Crystal record: Li3AcSb2 (P-3m1)

This crystal was built from Li3AcBi2 (P-3m1; itself a constructed crystal) by replacing Bi by Sb.

How was it computed?
VASP relaxed the cell in PBEsol, with PBE PAW potentials (Li_sv, Sb, Ac), a 520 eV cutoff, Gaussian smearing of 0.02 eV. A copy was also relaxed with the hybrid HSE06 (VASP), the machine-learned potential SevenNet-l3i5 and r2SCAN (VASP).

Computing times, on virtual CPUs of a shared Intel Xeon server
Method | k-points | One run
PBEsol (VASP) | 6×6×3 | 30 s on 1 CPU
r2SCAN (VASP) | 6×6×3 | 97 s on 1 CPU
MS0 (VASP) | 6×6×3 | 1.8 min on 1 CPU
N12-SX (VASP) | 4×4×2 | 3 min on 4 CPUs
HSE06 (VASP) | 4×4×2 | 2.1 min on 4 CPUs
SevenNet-l3i5 | n/a | under 1 s on 1 CPU
One run is the wall time to compute the 6-atom cell from scratch, at fixed geometry with those k-points, plus any analysis of its bands, orbitals and charges, which differs between methods. Semilocal runs correct the energies, forces and stresses of N12-SX (VASP) and HSE06 (VASP) for a coarse k-mesh, and a single run's time leaves them out.

Spin-orbit coupling is left out of the properties listed below, though the crystal holds Ac and Sb. The HSE06 k-mesh is coarse, which can put its gap about 0.05 eV off.

Where are the atoms?
The crystal is trigonal (P-3m1). Its primitive cell in POSCAR format:
Li3AcSb2
1.0
4.657 0 0
-2.3285 4.0331 0
0 0 7.5741
Li Sb Ac
3 2 1
Direct
0 0 0
0.3333 0.6667 0.1402
0.6667 0.3333 0.8598
0.3333 0.6667 0.7656
0.6667 0.3333 0.2344
0 0 0.5

What does the calculation predict?
Property | PBEsol | HSE06 | SevenNet-l3i5 | r2SCAN
Band gap (eV) | 0.17 | 0.65 | n/a | 0.59
Formation energy (eV/atom) | −0.874 | −1.013 | −0.820 | −1.036
Volume per atom (Å³) | 23.71 | 24.26 | 24.90 | 24.61
Bulk modulus (GPa) | 42 | n/a | 39 | n/a
Harmonic-mean electron mass (m_e) | n/a | 0.264 | n/a | 0.282
Harmonic-mean hole mass (m_e) | n/a | 0.28 | n/a | 0.32
Shear modulus (GPa) | 30 | n/a | 16 | n/a
Debye temperature from elasticity (K) | 262 | n/a | 197 | n/a
Highest TO phonon at Γ (cm⁻¹) | 362 | n/a | 334 | n/a

What is known of its stability?
At 0 K, PBEsol finds no imaginary vibration at the zone centre.